Relaxed crystal structures

SrMg2Cl6 (P-31m), relaxed in r2SCAN:
{"group": "P-31m", "cell": {"a": 6.473, "c": 6.278}, "sites": [["Sr", "1a", 0, 0, 0], ["Mg", "2d", "1/3", "2/3", 0.5], ["Cl", "6k", 0.3631, 0, 0.2748]]}

BaCa2Cl6 (P-31m), relaxed in r2SCAN:
{"group": "P-31m", "cell": {"a": 7.074, "c": 6.581}, "sites": [["Ba", "1a", 0, 0, 0], ["Ca", "2d", "1/3", "2/3", 0.5], ["Cl", "6k", 0.3589, 0, 0.2688]]}

MgBr2 (P-31m), relaxed in r2SCAN:
{"group": "P-31m", "cell": {"a": 6.658, "c": 6.072}, "sites": [["Mg", "1a", 0, 0, 0], ["Mg", "2d", "1/3", "2/3", 0.5], ["Br", "6k", 0.3384, 0, 0.2508]]}

CaMg2Cl6 (P-31m), relaxed in r2SCAN:
{"group": "P-31m", "cell": {"a": 6.396, "c": 5.998}, "sites": [["Ca", "1a", 0, 0, 0], ["Mg", "2d", "1/3", "2/3", 0.5], ["Cl", "6k", 0.3532, 0, 0.2657]]}

BaMg2Cl6 (P-31m), relaxed in r2SCAN:
{"group": "P-31m", "cell": {"a": 6.539, "c": 6.65}, "sites": [["Ba", "1a", 0, 0, 0], ["Mg", "2d", "1/3", "2/3", 0.5], ["Cl", "6k", 0.3722, 0, 0.2854]]}

SrMg2I6 (P-31m), relaxed in r2SCAN:
{"group": "P-31m", "cell": {"a": 7.515, "c": 7.155}, "sites": [["Sr", "1a", 0, 0, 0], ["Mg", "2d", "1/3", "2/3", 0.5], ["I", "6k", 0.359, 0, 0.2672]]}

BaMg2I6 (P-31m), relaxed in r2SCAN:
{"group": "P-31m", "cell": {"a": 7.593, "c": 7.472}, "sites": [["Ba", "1a", 0, 0, 0], ["Mg", "2d", "1/3", "2/3", 0.5], ["I", "6k", 0.3667, 0, 0.2761]]}

BaI2 (Pnma), relaxed in r2SCAN:
{"group": "Pnma", "cell": {"a": 8.976, "b": 5.361, "c": 10.777}, "sites": [["Ba", "4c", 0.2472, 0.25, 0.1165], ["I", "4c", 0.1429, 0.25, 0.4283], ["I", "4c", 0.0238, 0.25, 0.8339]]}

SrMg2Br6 (P-31m), relaxed in r2SCAN:
{"group": "P-31m", "cell": {"a": 6.892, "c": 6.62}, "sites": [["Sr", "1a", 0, 0, 0], ["Mg", "2d", "1/3", "2/3", 0.5], ["Br", "6k", 0.3618, 0, 0.2705]]}
